Relaxed structures: Pnma MgB4(101) on I-42d AgInTe2(001)

2 cells of MgB4(101) on 2 of AgInTe2(001), with [010] along [110]; the film is strained by +4.9% and −0.1% in the plane and −0.3% along its normal. The learned potential PET-MAD placed the film on the substrate, for up to three pairs of terminations. DFT then relaxed up to 6 Å on each side of the interface, with the rest of the substrate held and the rest of the film rigid, and the same atoms of each slab alone.

The interface (14 Ag, 160 B, 14 In, 40 Mg and 28 Te atoms), relaxed in r2SCAN+rVV10:
256
Lattice="6.4964 6.4964 0 -6.4964 6.4964 0 0 0 57.6" pbc="T T F"
Te -1.902 5.431 6.772
Te 4.595 5.431 6.772
Ag -2.347 3.596 8.636
Ag -2.347 10.092 8.636
In -0.509 6.089 8.934
In 5.988 6.089 8.934
Te 1.646 4.731 10.077
Te 1.646 11.228 10.077
Te -1.735 8.142 10.395
Te 4.761 8.142 10.395
Ag -3.434 6.338 11.834
Ag 3.062 6.338 11.834
In 0.046 3.262 11.865
In 0.046 9.759 11.865
Te -1.624 4.9 13.43
Te 4.872 4.9 13.43
Te -4.872 8.093 13.43
Te 1.624 8.093 13.43
Ag 0 0 15.016
In -3.248 3.248 15.016
In 3.248 3.248 15.016
Ag 0 6.496 15.016
Te -1.596 1.624 16.602
Te 1.596 4.872 16.602
Te -1.596 8.12 16.602
Te 1.596 11.369 16.602
Ag 0 3.248 18.189
In -3.248 6.496 18.189
In 3.248 6.496 18.189
Ag 0 9.745 18.189
Te 1.624 1.652 19.775
Te -1.624 4.845 19.775
Te 1.624 8.148 19.775
Te -1.624 11.341 19.775
In 0 0 21.361
Ag -3.248 3.248 21.361
Ag 3.248 3.248 21.361
In 0 6.496 21.361
Te -4.845 4.872 22.948
Te 1.652 4.872 22.948
Te -1.652 8.12 22.948
Te 4.845 8.12 22.948
Ag 3.266 6.47 24.496
In 0.045 9.712 24.492
In 0.022 3.294 24.563
Ag -3.271 6.508 24.621
Te 1.303 7.743 26.021
Te -1.56 11.386 25.962
Te -1.614 4.892 26.209
Te 1.421 1.55 26.334
In 3.514 9.081 27.387
In -2.821 9.364 27.518
Ag -0.863 7.176 27.914
Te 1.34 10.897 28.156
Ag -0.349 1.91 28.576
Te 2.529 5.314 28.772
Mg -4.166 6.391 29.844
Mg -0.778 9.655 29.808
Mg 0.138 4.329 30.002
B -1.105 6.362 30.01
B 2.109 9.681 29.962
Mg 3.768 7.991 30.131
B 0.021 1.922 30.817
B -3.393 4.149 30.931
B 3.273 5.125 30.9
B -2.173 5.384 30.872
B -0.15 7.443 30.88
B 1.129 8.629 30.893
B -3.118 8.333 31.199
B 0.138 11.569 31.257
B -1.897 7.133 31.407
B -6.063 6.768 31.452
B -4.818 8.021 31.464
B -2.801 9.999 31.484
B 1.358 10.379 31.473
B -1.556 11.256 31.466
B 4.135 6.306 31.949
B 0.893 3.05 31.981
B 2.144 4.297 31.997
B 5.393 7.56 31.96
B -2.025 4.009 32.111
B 1.226 7.252 32.091
B -0.82 2.772 32.186
B 2.427 6.011 32.207
B 2.559 2.635 32.636
B -3.766 3.78 32.636
B -1.793 5.78 32.613
B 5.798 5.909 32.633
B -0.537 7.048 32.611
B 1.473 9.005 32.624
Mg -4.354 6.302 33.067
Mg -1.084 9.562 33.075
Mg 0.323 4.933 33.436
Mg 3.555 8.139 33.466
B -2.714 4.723 33.642
B 0.524 7.96 33.634
Mg 0.034 1.958 34.247
B -3.466 8.67 34.23
B -0.227 11.937 34.228
Mg 3.266 5.183 34.256
Mg -1.824 7.031 34.687
Mg 1.425 10.283 34.685
B -2.295 4.27 35.235
B 0.953 7.518 35.235
B -5.656 6.369 35.254
B -4.397 7.618 35.253
B -2.408 9.617 35.254
B -1.149 10.866 35.253
B 1.094 4.119 35.586
B 4.342 7.368 35.586
B 2.311 2.889 35.712
B 5.559 6.137 35.712
B -1.866 2.58 35.821
B -0.611 3.829 35.82
B 1.382 5.828 35.821
B 2.638 7.078 35.82
B -1.388 5.352 36.41
B -0.131 6.604 36.407
B 1.86 8.6 36.41
B 3.117 9.853 36.407
B -4.311 6.295 36.518
B -1.063 9.543 36.518
B -3.092 5.065 36.644
B 0.156 8.313 36.644
B 0.296 4.913 36.995
B -4.1 8.061 36.976
B 3.544 8.162 36.995
B -2.838 9.308 36.976
B -0.851 11.309 36.976
B 0.411 12.556 36.976
Mg -0.165 2.158 37.524
Mg 3.083 5.406 37.524
Mg -1.996 7.22 37.897
Mg 1.253 10.468 37.897
B -5.039 7.013 38.003
B -1.791 10.261 38.003
B 0.742 4.468 38.61
B 3.99 7.717 38.61
Mg -2.292 4.255 38.712
Mg 0.956 7.503 38.712
Mg 2.377 2.833 39.087
Mg 5.625 6.081 39.087
B -1.457 2.169 39.636
B -0.198 3.418 39.635
B 1.791 5.417 39.636
B -4.592 6.567 39.617
B 3.05 6.667 39.635
B -1.344 9.815 39.617
B -1.203 6.416 39.968
B 2.045 9.664 39.968
B 0.014 5.185 40.094
B 3.263 8.434 40.094
B -4.163 4.877 40.204
B -2.907 6.126 40.203
B -0.915 8.125 40.204
B 0.341 9.374 40.203
B -3.685 7.649 40.792
B -2.428 8.901 40.789
B -0.436 10.897 40.792
B 0.82 12.149 40.789
B -0.111 2.095 40.9
B 3.137 5.343 40.9
B -5.389 7.362 41.026
B -2.141 10.61 41.026
B 0.1 3.861 41.358
B 1.362 5.109 41.359
B 3.348 7.109 41.358
B -2.001 7.21 41.377
B 4.61 8.357 41.359
B 1.248 10.458 41.377
Mg -2.462 4.455 41.906
Mg 0.787 7.703 41.906
Mg 2.204 3.02 42.279
Mg 5.452 6.269 42.279
B -0.84 2.813 42.385
B 2.409 6.061 42.385
B -1.555 6.765 42.992
B 1.693 10.013 42.992
Mg -4.589 6.552 43.094
Mg -1.341 9.8 43.094
Mg 0.08 5.13 43.469
Mg 3.328 8.378 43.469
B -0.392 2.367 44
B -3.753 4.466 44.018
B 2.856 5.615 44
B -2.494 5.715 44.017
B -0.505 7.714 44.018
B 0.754 8.963 44.017
B -3.5 8.713 44.35
B -0.252 11.961 44.35
B -2.283 7.482 44.476
B 0.966 10.73 44.476
B 0.036 0.677 44.586
B 1.292 1.927 44.585
B 3.285 3.925 44.586
B 4.54 5.175 44.585
B 0.515 3.449 45.175
B 1.771 4.702 45.171
B 3.763 6.697 45.175
B 5.02 7.95 45.171
B -2.408 4.392 45.282
B 0.84 7.64 45.282
B -1.189 3.162 45.409
B 2.059 6.41 45.409
B -2.197 6.158 45.741
B -0.935 7.405 45.741
B 1.052 9.406 45.741
B 2.313 10.653 45.741
B 2.199 3.01 45.759
B 5.447 6.259 45.759
Mg -4.758 6.751 46.288
Mg -1.51 10 46.288
Mg -0.111 5.29 46.67
Mg 3.137 8.538 46.67
B -3.145 5.115 46.773
B 0.104 8.363 46.773
B -3.87 9.08 47.385
B -0.622 12.328 47.385
Mg -0.463 2.36 47.534
Mg 2.785 5.608 47.534
Mg -2.193 7.455 47.796
Mg 1.055 10.703 47.796
B -2.715 4.714 48.408
B -6.054 6.771 48.401
B -4.818 8.029 48.393
B 0.533 7.962 48.408
B -2.806 10.019 48.401
B -1.57 11.277 48.393
B 0.704 4.584 48.793
B 3.953 7.832 48.793
B 1.9 3.321 48.868
B 5.148 6.569 48.868
B -1.035 4.323 48.958
B 2.213 7.571 48.958
B -2.235 3.044 49.083
B 1.013 6.292 49.083
B -3.784 3.825 49.609
B -1.807 5.823 49.588
B -0.536 7.073 49.609
B 1.441 9.071 49.588
B -4.743 6.731 49.687
B -1.495 9.979 49.687
B -3.509 5.531 49.884
B -0.261 8.779 49.884
B 2.001 2.004 50.15
B 3.212 3.214 50.145
B 5.249 5.252 50.15
B -0.155 5.432 50.11
B 6.46 6.463 50.145
B 3.093 8.681 50.11
B 0.741 1.208 50.84
Mg -0.141 3.28 50.82
B 3.99 4.456 50.84
Mg 3.107 6.528 50.82
Mg -2.37 7.637 50.852
Mg 0.879 10.885 50.852

The strained slab of Pnma MgB4(101) alone (160 B and 40 Mg atoms), relaxed in r2SCAN+rVV10:
200
Lattice="6.4964 6.4964 0 -6.4964 6.4964 0 0 0 34.56" pbc="T T F"
Mg -3.529 6.541 6.541
Mg -1.339 8.903 6.621
B -1.154 6.404 6.699
Mg 3.27 7.276 6.915
B 2.358 9.374 7.032
Mg 0.86 5.169 7.055
B 3.21 5.121 7.629
B -3.338 4.163 7.66
B -2.012 5.291 7.688
B -0.103 7.314 7.706
B 1.055 8.584 7.697
B 0.119 11.478 7.897
B 0.101 1.785 7.973
B -3.098 8.282 8.039
B -6.036 6.651 8.129
B -1.561 11.173 8.124
B -1.838 7.059 8.243
B -4.767 7.916 8.195
B -2.811 9.968 8.201
B 1.364 10.323 8.16
B 5.335 7.473 8.727
B 0.903 3.047 8.765
B 2.165 4.242 8.819
B 4.159 6.193 8.81
B -1.995 3.975 8.903
B 1.224 7.191 8.926
B -0.823 2.712 9.025
B 2.457 5.942 9.054
B -0.681 12.262 9.339
B 2.594 2.595 9.396
B -1.756 5.722 9.438
B 1.457 8.99 9.406
B 2.716 10.262 9.386
B -0.521 6.986 9.452
Mg -4.375 6.223 9.862
Mg -1.072 9.581 9.86
Mg 0.31 4.876 10.317
Mg 3.553 8.118 10.261
B -2.715 4.672 10.418
B 0.531 7.931 10.43
B -3.463 8.629 11.014
B -0.202 11.88 10.996
Mg 0.005 1.919 11.121
Mg 3.27 5.164 11.116
Mg -1.834 7.006 11.503
Mg 1.439 10.248 11.502
B -2.284 4.223 12.021
B -5.645 6.322 12.04
B 0.964 7.471 12.021
B -4.386 7.571 12.039
B -2.397 9.57 12.04
B -1.138 10.82 12.039
B 1.105 4.073 12.372
B 4.353 7.321 12.372
B 2.322 2.842 12.498
B 5.57 6.09 12.498
B -1.855 2.533 12.607
B -0.599 3.783 12.606
B 1.393 5.781 12.607
B 2.649 7.031 12.606
B -1.377 5.305 13.196
B -0.12 6.558 13.193
B 1.872 8.553 13.196
B 3.128 9.806 13.193
B -4.3 6.248 13.304
B -1.052 9.496 13.304
B -3.081 5.018 13.43
B 0.167 8.266 13.43
B 0.307 4.867 13.781
B -4.088 8.014 13.762
B 3.556 8.115 13.781
B -2.826 9.261 13.762
B -0.84 11.262 13.762
B 0.422 12.51 13.762
Mg -0.154 2.111 14.31
Mg 3.095 5.359 14.31
Mg -1.984 7.173 14.683
Mg 1.264 10.421 14.683
B -5.028 6.966 14.789
B -1.78 10.214 14.789
B 0.753 4.422 15.396
B 4.001 7.67 15.396
Mg -2.281 4.208 15.498
Mg 0.967 7.456 15.498
Mg 2.388 2.786 15.873
Mg 5.636 6.034 15.873
B -1.446 2.122 16.422
B -0.186 3.372 16.421
B 1.803 5.371 16.422
B -4.581 6.52 16.404
B 3.062 6.62 16.421
B -1.333 9.768 16.404
B -1.192 6.369 16.754
B 2.056 9.617 16.754
B 0.026 5.138 16.88
B 3.274 8.387 16.88
B -4.152 4.83 16.989
B -2.896 6.079 16.989
B -0.904 8.078 16.989
B 0.352 9.328 16.989
B -3.673 7.602 17.578
B -2.417 8.854 17.575
B -0.425 10.85 17.578
B 0.831 12.103 17.575
B -0.1 2.048 17.686
B 3.148 5.296 17.686
B -5.378 7.315 17.812
B -2.13 10.563 17.812
B 0.111 3.814 18.144
B 1.373 5.062 18.145
B 3.36 7.062 18.144
B 4.621 8.31 18.145
B -1.989 7.163 18.163
B 1.259 10.412 18.163
Mg -2.45 4.408 18.692
Mg 0.798 7.656 18.692
Mg 2.215 2.974 19.065
Mg 5.463 6.222 19.065
B -0.828 2.766 19.171
B 2.42 6.014 19.171
B -1.544 6.718 19.778
B 1.704 9.967 19.778
Mg -4.578 6.505 19.88
Mg -1.33 9.753 19.88
Mg 0.091 5.083 20.255
Mg 3.339 8.331 20.255
B -0.381 2.32 20.786
B -3.742 4.419 20.804
B 2.867 5.569 20.786
B -2.483 5.668 20.803
B -0.494 7.667 20.804
B 0.765 8.917 20.803
B -3.489 8.666 21.136
B -0.24 11.914 21.136
B -2.271 7.435 21.262
B 0.977 10.683 21.262
B 0.048 0.63 21.372
B 1.303 1.88 21.371
B 3.296 3.878 21.372
B 4.552 5.128 21.371
B 0.526 3.402 21.96
B 1.783 4.655 21.957
B 3.774 6.65 21.96
B 5.031 7.903 21.957
B -2.397 4.345 22.068
B 0.851 7.593 22.068
B -1.178 3.115 22.195
B 2.07 6.363 22.195
B 2.21 2.964 22.545
B -2.186 6.111 22.527
B 5.458 6.212 22.545
B -0.924 7.359 22.527
B 1.063 9.359 22.527
B 2.325 10.607 22.527
Mg -4.747 6.705 23.075
Mg -1.499 9.953 23.075
Mg -0.1 5.243 23.456
Mg 3.148 8.491 23.456
B -3.134 5.068 23.559
B 0.115 8.316 23.559
B -3.859 9.033 24.171
B -0.611 12.281 24.171
Mg -0.452 2.313 24.32
Mg 2.797 5.562 24.32
Mg -2.182 7.408 24.581
Mg 1.066 10.656 24.581
B -2.704 4.667 25.194
B -6.043 6.724 25.187
B 0.544 7.915 25.194
B -4.807 7.982 25.179
B -2.795 9.972 25.187
B -1.559 11.23 25.179
B 0.716 4.537 25.579
B 3.964 7.785 25.579
B 1.911 3.274 25.654
B -1.024 4.276 25.744
B 5.159 6.522 25.654
B 2.224 7.524 25.744
B -2.224 2.997 25.869
B 1.024 6.245 25.869
B -3.773 3.778 26.395
B -1.796 5.776 26.374
B -0.525 7.027 26.395
B 1.452 9.025 26.374
B -4.732 6.684 26.473
B -1.484 9.932 26.473
B -3.498 5.484 26.67
B -0.249 8.733 26.67
B -0.144 5.386 26.896
B -4.485 8.453 26.936
B 3.105 8.634 26.896
B -3.273 9.664 26.931
B -1.236 11.701 26.936
B -0.025 12.912 26.931
B 0.752 1.161 27.626
Mg -0.13 3.233 27.606
B 4.001 4.409 27.626
Mg 3.118 6.481 27.606
Mg -2.358 7.59 27.638
Mg 0.89 10.839 27.638
